Relaxed structures from a DFT study of the aqueous cleavage of the Ga-N bond of Ga(OH)2(H2O)-NHGa(OH)2(H2O) (a cluster model of GaN) by NH2OH (by its O); 3 further explicit waters

They can include metastable forms and fragments. Learned potentials proposed many of the starting structures.

The reactants' complex (2 Ga, 18 H, 2 N and 10 O atoms, singlet), relaxed in B3LYP-D4 in a continuum of water:
32
pbc="F F F"
O 2.021 0.836 -2.14
Ga 1.61 0.005 -0.531
O 3.05 -0.147 0.628
O 0.93 -1.725 -0.71
N 0.139 1.091 0.212
Ga -1.677 0.373 -0.024
O -2.011 -0.55 1.559
O -2.916 1.7 -0.404
O -1.55 -0.744 -1.514
O 0.498 -3.007 1.448
N 0.03 -2.103 2.412
O -1.597 3.123 -2.404
O 2.133 -0.435 3.109
O -0.383 0.822 -3.456
H 2.732 0.38 -2.614
H 3.685 0.576 0.513
H 0.04 -1.644 -1.119
H -2.111 2.705 -1.675
H 0.304 1.225 1.215
H 0.68 -2.459 0.59
H -3.145 2.217 0.383
H -2.374 -1.211 -1.716
H -2.872 -0.994 1.561
H -1.14 2.359 -2.826
H -0.801 -1.534 2.057
H -0.274 -2.656 3.222
H 0.804 -1.451 2.721
H 2.524 -0.262 2.205
H 1.821 0.427 3.422
H 0.179 2.028 -0.202
H -0.861 0.208 -2.847
H 0.53 0.847 -3.076

The products' complex (2 Ga, 18 H, 2 N and 10 O atoms, singlet), relaxed in B3LYP-D4 in a continuum of water:
32
pbc="F F F"
O 1.621 -2.052 -1.829
Ga 2.518 -1.086 -0.517
O 4.233 -1.734 -0.305
O 2.511 0.749 -0.71
N 1.446 -1.513 1.121
Ga -1.078 1.413 0.593
O -2.804 2.092 0.526
O -0.111 1.636 -0.977
O -0.083 1.941 2.051
O -1.252 -0.479 0.859
N -1.985 -1.237 -0.066
O -4.469 0.043 0.071
O -0.634 -0.661 -2.382
O 2.653 1.677 1.898
H -2.987 -0.914 -0.083
H 4.801 -1.091 0.144
H 1.597 1.09 -0.85
H -1.951 -2.221 0.229
H 1.854 -1.064 1.947
H -2.876 2.855 -0.068
H -0.235 2.509 -1.377
H -0.571 1.863 2.885
H 0.47 -1.171 1.038
H 1.411 -2.519 1.306
H 2.172 -2.192 -2.613
H -1.552 -1.143 -1.031
H -3.957 0.889 0.199
H -4.912 0.138 -0.786
H -0.415 0.232 -2.022
H 0.2 -1.186 -2.255
H 2.702 1.362 0.964
H 1.683 1.777 2.041

An intermediate (2 Ga, 18 H, 2 N and 10 O atoms, singlet), relaxed in B3LYP-D4 in a continuum of water:
32
pbc="F F F"
O -0.945 -3.031 -0.625
Ga 0.177 -1.673 -1.254
O 1.698 -1.521 -0.189
O 0.635 -1.73 -3.05
N -0.946 -0.083 -0.971
Ga -0.93 0.571 0.902
O -1.988 2.001 1.47
O 0.375 -0.251 1.978
O 0.426 2.064 0.223
O -2.294 -0.795 1.486
N -1.76 -2.041 1.822
O 1.805 0.671 -3.557
O 2.571 0.963 -0.89
O -0.167 3.816 2.317
H -0.5 -3.89 -0.58
H 1.383 -1.228 0.694
H 1.229 -2.467 -3.259
H -2.458 -2.588 2.343
H -0.648 0.664 -1.605
H -2.722 1.689 2.019
H 1.077 0.371 2.212
H 1.297 1.723 -0.138
H 0.594 2.74 0.914
H -1.909 -0.314 -1.234
H -1.474 -2.571 0.949
H -0.922 -1.921 2.415
H 1.093 1.263 -3.842
H 1.369 -0.214 -3.434
H 2.36 0.03 -0.62
H 2.342 0.973 -1.85
H -0.933 3.203 2.157
H 0.166 3.578 3.196

A reactant or product on its own (1 Ga, 6 H, 1 N and 4 O atoms, singlet), relaxed in B3LYP-D4 in a continuum of water:
12
pbc="F F F"
N -1.57 -1.052 0.041
O -0.942 -0.219 -0.884
Ga 0.694 0.564 -0.176
O 0.747 -0.493 1.357
O 2.018 0.316 -1.43
O 0.438 2.349 0.189
H -0.95 -1.156 0.881
H -2.475 -0.655 0.336
H 0.77 0.033 2.17
H 2.127 -0.621 -1.654
H -1.741 -1.981 -0.372
H 0.884 2.915 -0.459
